Relaxed surfaces of HfS2 (P-3m1)

Miller indices refer to the conventional cell with roughly a = 3.6 Å, c = 5.8 Å. A slab's termination, or an adsorbate's site, needn't be the most stable one. Unless it was free, the lattice is the bulk crystal's, which may come from another functional.

A (0001) slab (3 Hf and 6 S atoms), relaxed in r2SCAN+rVV10:
9
Lattice="3.6303 0 0 -1.8151 3.1439 0 0 0 29.6362" pbc="T T F"
S 1.815 1.048 7.497
Hf 0 0 8.933
S 0 2.096 10.371
S 1.815 1.048 13.381
Hf 0 0 14.818
S 0 2.096 16.255
S 1.815 1.048 19.265
Hf 0 0 20.703
S 0 2.096 22.139
